Relaxed structures from a DFT study of the etch step (*Si)SiH3 + H(g) → *Si• + SiH4(g) (H• breaking the last Si-Si back bond; once the site has reacted with 2 H2) on Si(110), with one H on each top Si atom

They can include metastable forms, forms that only their symmetry keeps from distorting, and reference structures, such as a clean host or a free molecule. Many lattices were held, and may come from another functional. Learned potentials proposed many of the starting structures, and made any amorphous part.

A slab (28 H and 60 Si atoms), relaxed in r2SCAN+rVV10 with the first 24 atoms held:
88
Lattice="11.531 0 0 0 10.8715 0 0 0 22.5" pbc="T T F"
H 0 0.874 6
H 3.844 0.874 6
H 7.687 0.874 6
H 1.922 3.203 6
H 5.766 3.203 6
H 9.609 3.203 6
H 0 6.309 6
H 3.844 6.309 6
H 7.687 6.309 6
H 1.922 8.639 6
H 5.766 8.639 6
H 9.609 8.639 6
Si 0 0 7.214
Si 3.844 0 7.214
Si 7.687 0 7.214
Si 1.922 4.077 7.214
Si 5.766 4.077 7.214
Si 9.609 4.077 7.214
Si 0 5.436 7.214
Si 3.844 5.436 7.214
Si 7.687 5.436 7.214
Si 1.922 9.513 7.214
Si 5.766 9.513 7.214
Si 9.609 9.513 7.214
Si 0 1.382 9.107
Si 3.85 1.363 9.127
Si 7.68 1.364 9.125
Si 1.932 2.719 9.12
Si 9.599 2.719 9.12
Si 3.85 6.791 9.129
Si 7.681 6.786 9.137
Si 11.53 6.787 9.119
Si 1.918 8.144 9.115
Si 9.61 8.146 9.118
Si 5.767 8.15 9.123
Si 5.765 2.734 9.171
Si -0.001 0.044 11.02
Si 1.935 4.072 11.037
Si 9.597 4.069 11.04
Si 11.53 5.405 11.018
Si 1.894 9.531 11.003
Si 5.768 9.517 11.029
Si 9.632 9.537 11.005
Si 3.833 10.852 11.024
Si 7.695 10.862 11.027
Si 5.761 4.078 11.142
Si 3.844 5.44 11.057
Si 7.685 5.434 11.07
Si 0.004 1.413 12.938
Si 11.521 6.766 12.912
Si 3.819 6.862 12.918
Si 7.706 6.851 12.939
Si 1.873 8.16 12.89
Si 9.645 8.167 12.894
Si 3.83 1.288 12.965
Si 7.698 1.303 12.967
Si 5.758 2.637 13.045
Si 1.958 2.722 12.959
Si 9.576 2.723 12.963
Si 5.768 8.178 12.953
Si 0.015 0.031 14.812
Si 11.526 5.407 14.823
Si 1.86 9.476 14.811
Si 9.687 9.501 14.808
Si 1.934 4.113 14.851
Si 9.587 4.099 14.867
Si 5.78 9.498 14.894
Si 3.795 10.761 14.874
Si 7.753 10.787 14.874
Si 3.602 5.748 14.95
Si 8.039 5.846 15.022
Si 5.637 2.826 15.39
H 4.931 5.254 15.37
H 5.855 1.394 15.69
H 6.775 5.589 15.735
H 8.744 6.867 15.843
H 4.294 3.108 15.934
H 11.53 6.286 16.031
H 3.192 6.747 15.977
H 1.763 8.623 16.031
H 9.797 8.685 16.049
H 3.645 0.707 16.11
H 7.912 0.741 16.105
H 0.016 0.866 16.052
H 1.912 3.28 16.09
H 9.586 3.255 16.1
H 6.683 3.55 16.139
H 5.786 8.572 16.069

A slab (28 H and 60 Si atoms), relaxed in r2SCAN+rVV10 with the first 24 atoms held:
88
Lattice="11.531 0 0 0 10.8715 0 0 0 22.5" pbc="T T F"
H 0 0.874 6
H 3.844 0.874 6
H 7.687 0.874 6
H 1.922 3.203 6
H 5.766 3.203 6
H 9.609 3.203 6
H 0 6.309 6
H 3.844 6.309 6
H 7.687 6.309 6
H 1.922 8.639 6
H 5.766 8.639 6
H 9.609 8.639 6
Si 0 0 7.214
Si 3.844 0 7.214
Si 7.687 0 7.214
Si 1.922 4.077 7.214
Si 5.766 4.077 7.214
Si 9.609 4.077 7.214
Si 0 5.436 7.214
Si 3.844 5.436 7.214
Si 7.687 5.436 7.214
Si 1.922 9.513 7.214
Si 5.766 9.513 7.214
Si 9.609 9.513 7.214
Si 0 1.382 9.107
Si 3.851 1.364 9.125
Si 7.681 1.363 9.127
Si 1.932 2.718 9.12
Si 9.599 2.719 9.12
Si 0.001 6.788 9.119
Si 3.85 6.787 9.136
Si 7.681 6.791 9.13
Si 1.92 8.146 9.119
Si 9.613 8.144 9.116
Si 5.764 8.151 9.123
Si 5.766 2.734 9.169
Si -0.001 0.044 11.02
Si 1.934 4.07 11.038
Si 9.596 4.073 11.038
Si 0.001 5.406 11.018
Si 1.898 9.537 11.006
Si 5.763 9.517 11.03
Si 9.636 9.53 11.005
Si 3.835 10.862 11.027
Si 7.698 10.852 11.025
Si 5.77 4.079 11.138
Si 3.845 5.434 11.069
Si 7.687 5.44 11.058
Si 11.526 1.414 12.937
Si 0.008 6.766 12.914
Si 3.823 6.851 12.937
Si 7.708 6.859 12.923
Si 1.884 8.168 12.895
Si 9.654 8.158 12.894
Si 3.833 1.304 12.966
Si 7.699 1.29 12.965
Si 5.77 2.64 13.04
Si 1.955 2.724 12.961
Si 9.572 2.724 12.96
Si 5.761 8.179 12.954
Si 11.515 0.034 14.812
Si 0.008 5.405 14.823
Si 1.843 9.505 14.808
Si 9.669 9.48 14.812
Si 1.948 4.098 14.866
Si 9.6 4.113 14.854
Si 5.749 9.5 14.895
Si 3.776 10.79 14.873
Si 7.733 10.764 14.874
Si 7.938 5.755 14.96
Si 3.489 5.851 15.022
Si 5.903 2.838 15.383
H 6.614 5.273 15.413
H 5.669 1.411 15.693
H 4.751 5.606 15.744
H 2.772 6.87 15.834
H 7.257 3.104 15.906
H 0.005 6.284 16.032
H 8.373 6.763 15.967
H 9.767 8.633 16.035
H 3.618 0.745 16.104
H 7.881 0.708 16.111
H 11.513 0.869 16.052
H 1.949 3.253 16.098
H 9.624 3.279 16.092
H 4.879 3.581 16.142
H 5.742 8.576 16.071
H 1.733 8.69 16.051

A slab (28 H and 60 Si atoms), relaxed in r2SCAN+rVV10 with the first 24 atoms held:
88
Lattice="11.531 0 0 0 10.8715 0 0 0 25" pbc="T T F"
H 0 0.874 6
H 3.844 0.874 6
H 7.687 0.874 6
H 1.922 3.203 6
H 5.766 3.203 6
H 9.609 3.203 6
H 0 6.309 6
H 3.844 6.309 6
H 7.687 6.309 6
H 1.922 8.639 6
H 5.766 8.639 6
H 9.609 8.639 6
Si 0 0 7.214
Si 3.844 0 7.214
Si 7.687 0 7.214
Si 1.922 4.077 7.214
Si 5.766 4.077 7.214
Si 9.609 4.077 7.214
Si 0 5.436 7.214
Si 3.844 5.436 7.214
Si 7.687 5.436 7.214
Si 1.922 9.513 7.214
Si 5.766 9.513 7.214
Si 9.609 9.513 7.214
Si 0 1.382 9.107
Si 3.85 1.362 9.126
Si 7.681 1.363 9.125
Si 1.932 2.719 9.12
Si 9.6 2.718 9.121
Si -0.001 6.786 9.119
Si 3.85 6.79 9.129
Si 7.681 6.786 9.136
Si 1.918 8.143 9.114
Si 9.611 8.144 9.117
Si 5.767 8.15 9.123
Si 5.765 2.733 9.169
Si 0 0.042 11.02
Si 1.936 4.071 11.039
Si 9.598 4.069 11.04
Si 0 5.405 11.018
Si 1.896 9.53 11.002
Si 5.769 9.515 11.031
Si 9.632 9.534 11.004
Si 3.835 10.851 11.024
Si 7.696 10.861 11.027
Si 5.762 4.077 11.139
Si 3.845 5.439 11.056
Si 7.686 5.433 11.069
Si 0.005 1.411 12.938
Si 7.707 6.847 12.939
Si 11.524 6.766 12.913
Si 3.823 6.859 12.919
Si 1.878 8.158 12.889
Si 9.646 8.165 12.894
Si 3.833 1.288 12.965
Si 7.699 1.303 12.966
Si 5.76 2.639 13.043
Si 1.96 2.721 12.961
Si 9.578 2.722 12.964
Si 5.771 8.177 12.955
Si 0.017 0.029 14.811
Si 11.528 5.407 14.824
Si 1.864 9.476 14.808
Si 9.689 9.501 14.807
Si 1.935 4.112 14.853
Si 9.59 4.098 14.867
Si 5.783 9.498 14.895
Si 3.799 10.762 14.874
Si 7.755 10.787 14.874
Si 3.601 5.749 14.953
Si 8.041 5.844 15.023
Si 5.643 2.826 15.387
H 4.928 5.261 15.386
H 5.854 1.392 15.682
H 6.779 5.587 15.742
H 8.748 6.867 15.839
H 4.303 3.113 15.937
H 0.001 6.287 16.032
H 3.181 6.752 15.971
H 1.767 8.624 16.029
H 9.796 8.686 16.049
H 3.648 0.706 16.11
H 7.913 0.741 16.105
H 0.017 0.864 16.052
H 1.915 3.278 16.091
H 9.59 3.254 16.099
H 6.695 3.542 16.137
H 5.788 8.573 16.071

A slab (29 H and 60 Si atoms, net moment 1 μB), relaxed in r2SCAN+rVV10 with the first 24 atoms held:
89
Lattice="11.531 0 0 0 10.8715 0 0 0 25" pbc="T T F"
H 0 0.874 6
H 3.844 0.874 6
H 7.687 0.874 6
H 1.922 3.203 6
H 5.766 3.203 6
H 9.609 3.203 6
H 0 6.309 6
H 3.844 6.309 6
H 7.687 6.309 6
H 1.922 8.639 6
H 5.766 8.639 6
H 9.609 8.639 6
Si 0 0 7.214
Si 3.844 0 7.214
Si 7.687 0 7.214
Si 1.922 4.077 7.214
Si 5.766 4.077 7.214
Si 9.609 4.077 7.214
Si 0 5.436 7.214
Si 3.844 5.436 7.214
Si 7.687 5.436 7.214
Si 1.922 9.513 7.214
Si 5.766 9.513 7.214
Si 9.609 9.513 7.214
Si -0.001 1.363 9.123
Si 3.845 1.36 9.13
Si 7.686 1.359 9.13
Si 1.923 2.717 9.125
Si 5.765 2.719 9.124
Si 9.606 2.718 9.127
Si -0.001 6.793 9.124
Si 3.846 6.796 9.123
Si 7.685 6.792 9.135
Si 1.921 8.15 9.123
Si 9.608 8.148 9.122
Si 5.766 8.156 9.13
Si 11.528 0.001 11.035
Si 1.924 4.077 11.04
Si 5.766 4.082 11.044
Si 9.607 4.075 11.046
Si 0 5.429 11.038
Si 3.844 5.44 11.04
Si 1.916 9.513 11.035
Si 9.614 9.51 11.033
Si 3.84 10.869 11.046
Si 7.691 10.864 11.043
Si 7.687 5.435 11.061
Si 5.765 9.514 11.052
Si 5.777 2.648 12.881
Si 1.912 8.151 12.948
Si 9.614 8.151 12.946
Si 7.703 1.344 12.973
Si -0.001 1.359 12.951
Si 3.836 1.359 12.971
Si 1.914 2.717 12.957
Si 9.608 2.718 12.964
Si 3.837 6.808 12.95
Si 7.686 6.8 12.978
Si 11.528 6.787 12.952
Si 5.765 8.162 12.978
H 4.908 4.355 14.505
Si 3.828 5.355 14.783
Si 1.888 4.077 14.867
Si 9.617 4.073 14.878
Si 11.522 5.424 14.863
Si 1.919 9.509 14.857
Si 5.769 9.531 14.893
Si 9.633 9.512 14.856
Si 7.713 10.845 14.88
Si 0.01 10.865 14.857
Si 3.833 10.856 14.875
Si 7.876 5.621 15.002
H 6.603 5.009 15.444
H 5.868 2.539 15.871
H 8.258 6.617 16.043
H 3.775 0.846 16.094
H 7.776 0.83 16.101
H 0.012 0.86 16.075
H 1.9 3.209 16.084
H 9.64 3.207 16.096
H 4.115 6.066 16.06
H 11.516 6.296 16.077
H 1.913 8.631 16.067
H 5.762 8.65 16.1
H 9.662 8.656 16.079
Si 5.851 2.733 17.341
H 4.719 3.623 17.697
H 7.128 3.353 17.769
H 5.684 1.425 18.015

A slab (29 H and 60 Si atoms, net moment 1 μB), relaxed in r2SCAN+rVV10 with the first 24 atoms held:
89
Lattice="11.531 0 0 0 10.8715 0 0 0 25" pbc="T T F"
H 0 0.874 6
H 3.844 0.874 6
H 7.687 0.874 6
H 1.922 3.203 6
H 5.766 3.203 6
H 9.609 3.203 6
H 0 6.309 6
H 3.844 6.309 6
H 7.687 6.309 6
H 1.922 8.639 6
H 5.766 8.639 6
H 9.609 8.639 6
Si 0 0 7.214
Si 3.844 0 7.214
Si 7.687 0 7.214
Si 1.922 4.077 7.214
Si 5.766 4.077 7.214
Si 9.609 4.077 7.214
Si 0 5.436 7.214
Si 3.844 5.436 7.214
Si 7.687 5.436 7.214
Si 1.922 9.513 7.214
Si 5.766 9.513 7.214
Si 9.609 9.513 7.214
Si 0 1.363 9.123
Si 3.845 1.359 9.13
Si 7.687 1.359 9.13
Si 1.924 2.717 9.125
Si 5.766 2.718 9.125
Si 9.607 2.718 9.127
Si 0 6.793 9.124
Si 3.847 6.796 9.124
Si 7.685 6.792 9.135
Si 9.609 8.147 9.122
Si 1.922 8.15 9.124
Si 5.767 8.155 9.13
Si -0.001 0.001 11.035
Si 1.925 4.077 11.041
Si 5.767 4.08 11.045
Si 9.608 4.076 11.045
Si 0.001 5.429 11.038
Si 3.844 5.439 11.041
Si 1.917 9.513 11.037
Si 9.617 9.509 11.033
Si 3.842 10.868 11.046
Si 7.693 10.862 11.041
Si 7.688 5.435 11.061
Si 5.766 9.512 11.052
Si 5.78 2.651 12.886
Si 1.913 8.152 12.95
Si 9.616 8.152 12.947
Si 7.704 1.343 12.969
Si 0 1.36 12.952
Si 3.84 1.359 12.97
Si 1.917 2.717 12.956
Si 9.609 2.718 12.963
Si 3.838 6.808 12.951
Si 7.688 6.8 12.978
Si 11.529 6.786 12.953
Si 5.767 8.16 12.977
H 4.906 4.362 14.52
Si 3.824 5.36 14.788
Si 1.887 4.076 14.867
Si 9.615 4.071 14.878
Si 11.521 5.422 14.864
Si 1.922 9.511 14.858
Si 5.772 9.53 14.891
Si 9.635 9.513 14.857
Si 7.714 10.845 14.877
Si 0.011 10.866 14.858
Si 3.837 10.856 14.874
Si 7.876 5.622 15.002
H 6.602 5.013 15.442
H 5.859 2.558 15.903
H 8.259 6.618 16.043
H 3.784 0.849 16.091
H 7.771 0.833 16.097
H 0.012 0.861 16.076
H 1.901 3.208 16.084
H 9.639 3.204 16.094
H 4.104 6.075 16.064
H 11.515 6.293 16.078
H 1.917 8.635 16.07
H 5.765 8.65 16.1
H 9.662 8.657 16.08
Si 5.863 2.75 17.374
H 4.739 3.643 17.749
H 7.147 3.364 17.786
H 5.698 1.439 18.045

A slab (25 H and 59 Si atoms, net moment 1 μB), relaxed in r2SCAN+rVV10 with the first 24 atoms held:
84
Lattice="11.531 0 0 0 10.8715 0 0 0 25" pbc="T T F"
H 0 0.874 6
H 3.844 0.874 6
H 7.687 0.874 6
H 1.922 3.203 6
H 5.766 3.203 6
H 9.609 3.203 6
H 0 6.309 6
H 3.844 6.309 6
H 7.687 6.309 6
H 1.922 8.639 6
H 5.766 8.639 6
H 9.609 8.639 6
Si 0 0 7.214
Si 3.844 0 7.214
Si 7.687 0 7.214
Si 1.922 4.077 7.214
Si 5.766 4.077 7.214
Si 9.609 4.077 7.214
Si 0 5.436 7.214
Si 3.844 5.436 7.214
Si 7.687 5.436 7.214
Si 1.922 9.513 7.214
Si 5.766 9.513 7.214
Si 9.609 9.513 7.214
Si 0 1.36 9.124
Si 3.845 1.36 9.129
Si 7.688 1.36 9.128
Si 1.922 2.717 9.125
Si 5.766 2.719 9.125
Si 9.609 2.718 9.127
Si 0 6.793 9.124
Si 3.845 6.797 9.122
Si 7.687 6.792 9.133
Si 9.609 8.148 9.124
Si 1.921 8.15 9.124
Si 5.767 8.154 9.128
Si 1.922 4.078 11.041
Si 5.766 4.085 11.043
Si 9.611 4.077 11.045
Si 0 5.436 11.042
Si 3.841 5.439 11.038
Si 1.92 9.51 11.039
Si 5.767 9.511 11.049
Si 9.615 9.507 11.037
Si 0 10.868 11.037
Si 3.842 10.866 11.042
Si 7.694 10.863 11.039
Si 7.691 5.435 11.058
Si 5.776 2.647 12.877
Si 7.703 1.346 12.965
Si 3.837 1.354 12.965
Si 11.53 1.355 12.952
Si 1.914 2.713 12.954
Si 9.611 2.718 12.962
Si 0 6.799 12.957
Si 3.84 6.8 12.954
Si 7.689 6.793 12.98
Si 1.92 8.157 12.96
Si 5.768 8.151 12.969
Si 9.61 8.158 12.96
H 4.907 4.307 14.473
Si 3.846 5.328 14.775
Si 1.893 4.072 14.865
Si 9.635 4.076 14.873
Si 0.005 5.429 14.859
Si 1.925 9.521 14.87
Si 5.769 9.519 14.875
Si 9.621 9.527 14.871
Si 0.008 10.869 14.865
Si 3.848 10.86 14.874
Si 7.692 10.857 14.877
Si 7.871 5.595 14.995
H 6.618 4.929 15.412
H 0.009 0.873 16.076
H 3.849 0.867 16.084
H 7.686 0.87 16.082
H 1.891 3.208 16.084
H 9.656 3.212 16.092
H 4.162 6.015 16.058
H 11.53 6.294 16.078
H 8.214 6.586 16.055
H 1.923 8.642 16.079
H 5.766 8.645 16.088
H 9.641 8.666 16.09

A slab (25 H and 59 Si atoms, net moment 1 μB), relaxed in r2SCAN+rVV10 with the first 24 atoms held:
84
Lattice="11.531 0 0 0 10.8715 0 0 0 25" pbc="T T F"
H 0 0.874 6
H 3.844 0.874 6
H 7.687 0.874 6
H 1.922 3.203 6
H 5.766 3.203 6
H 9.609 3.203 6
H 0 6.31 6
H 3.844 6.31 6
H 7.687 6.31 6
H 1.922 8.639 6
H 5.766 8.639 6
H 9.609 8.639 6
Si 0 0 7.214
Si 3.844 0 7.214
Si 7.687 0 7.214
Si 1.922 4.077 7.214
Si 5.766 4.077 7.214
Si 9.609 4.077 7.214
Si 0 5.436 7.214
Si 3.844 5.436 7.214
Si 7.687 5.436 7.214
Si 1.922 9.513 7.214
Si 5.766 9.513 7.214
Si 9.609 9.513 7.214
Si -0.001 1.362 9.124
Si 3.845 1.361 9.13
Si 7.685 1.36 9.129
Si 1.922 2.718 9.126
Si 5.765 2.721 9.126
Si 9.607 2.718 9.127
Si 0.001 6.793 9.124
Si 3.845 6.796 9.125
Si 7.686 6.792 9.135
Si 9.61 8.147 9.123
Si 1.921 8.151 9.125
Si 5.766 8.154 9.129
Si 1.921 4.079 11.042
Si 5.765 4.084 11.048
Si 9.608 4.078 11.045
Si -0.001 5.436 11.043
Si 3.841 5.439 11.042
Si 1.919 9.512 11.04
Si 5.765 9.512 11.05
Si 9.615 9.507 11.035
Si 3.841 10.87 11.046
Si 7.694 10.861 11.038
Si 11.53 10.87 11.037
Si 7.688 5.436 11.061
Si 5.779 2.653 12.887
Si 7.701 1.344 12.961
Si 0 1.361 12.951
Si 3.84 1.361 12.969
Si 1.916 2.718 12.956
Si 9.607 2.718 12.961
Si 3.835 6.803 12.957
Si 7.685 6.795 12.983
Si 11.525 6.799 12.958
Si 1.915 8.159 12.96
Si 5.764 8.152 12.97
Si 9.606 8.161 12.958
H 4.912 4.373 14.598
Si 3.816 5.367 14.807
Si 0.005 0.003 14.862
Si 1.884 4.078 14.867
Si 9.621 4.073 14.874
Si 11.522 5.427 14.86
Si 1.921 9.525 14.869
Si 5.766 9.522 14.876
Si 9.62 9.532 14.868
Si 3.845 10.863 14.875
Si 7.69 10.86 14.875
Si 7.883 5.621 15.011
H 6.624 5.005 15.485
H 8.288 6.624 16.037
H 0.005 0.877 16.074
H 3.845 0.866 16.088
H 7.685 0.872 16.081
H 1.887 3.21 16.083
H 9.645 3.209 16.092
H 4.055 6.106 16.079
H 11.513 6.294 16.078
H 1.915 8.649 16.08
H 5.764 8.648 16.089
H 9.648 8.676 16.09

A slab (25 H and 59 Si atoms, net moment 1 μB), relaxed in r2SCAN+rVV10 with the first 24 atoms held:
84
Lattice="11.531 0 0 0 10.8715 0 0 0 25" pbc="T T F"
H 0 0.874 6
H 3.844 0.874 6
H 7.687 0.874 6
H 1.922 3.203 6
H 5.766 3.203 6
H 9.609 3.203 6
H 0 6.309 6
H 3.844 6.309 6
H 7.687 6.309 6
H 1.922 8.639 6
H 5.766 8.639 6
H 9.609 8.639 6
Si 0 0 7.214
Si 3.844 0 7.214
Si 7.687 0 7.214
Si 1.922 4.077 7.214
Si 5.766 4.077 7.214
Si 9.609 4.077 7.214
Si 0 5.436 7.214
Si 3.844 5.436 7.214
Si 7.687 5.436 7.214
Si 1.922 9.513 7.214
Si 5.766 9.513 7.214
Si 9.609 9.513 7.214
Si -0.001 1.362 9.124
Si 3.845 1.361 9.129
Si 7.685 1.36 9.128
Si 1.922 2.717 9.126
Si 5.765 2.721 9.125
Si 9.607 2.718 9.127
Si 0 6.793 9.123
Si 3.845 6.796 9.124
Si 7.686 6.792 9.134
Si 9.61 8.146 9.122
Si 1.921 8.15 9.124
Si 5.766 8.154 9.128
Si 1.921 4.079 11.041
Si 5.765 4.084 11.045
Si 9.608 4.078 11.045
Si 3.84 5.439 11.041
Si 11.53 5.436 11.042
Si 1.919 9.511 11.039
Si 5.765 9.512 11.049
Si 9.614 9.507 11.033
Si 3.84 10.869 11.045
Si 7.693 10.862 11.038
Si 11.53 10.869 11.036
Si 7.688 5.435 11.06
Si -0.001 1.36 12.95
Si 5.779 2.652 12.884
Si 7.701 1.345 12.961
Si 3.839 1.36 12.967
Si 1.915 2.718 12.956
Si 9.608 2.718 12.96
Si 3.836 6.801 12.957
Si 7.686 6.795 12.982
Si 11.525 6.799 12.957
Si 1.916 8.157 12.96
Si 5.764 8.151 12.969
Si 9.606 8.161 12.957
H 4.91 4.348 14.551
Si 3.827 5.353 14.798
Si 0.005 0.002 14.861
Si 1.887 4.077 14.867
Si 9.624 4.074 14.873
Si 11.524 5.427 14.859
Si 1.921 9.525 14.868
Si 5.766 9.521 14.874
Si 9.619 9.532 14.867
Si 3.845 10.863 14.873
Si 7.69 10.86 14.875
Si 7.881 5.617 15.008
H 6.622 4.993 15.472
H 8.274 6.618 16.041
H 0.005 0.876 16.073
H 3.846 0.866 16.085
H 7.683 0.871 16.081
H 1.888 3.208 16.083
H 9.648 3.208 16.091
H 4.097 6.071 16.075
H 11.515 6.295 16.077
H 1.917 8.648 16.078
H 5.762 8.647 16.087
H 9.645 8.674 16.089
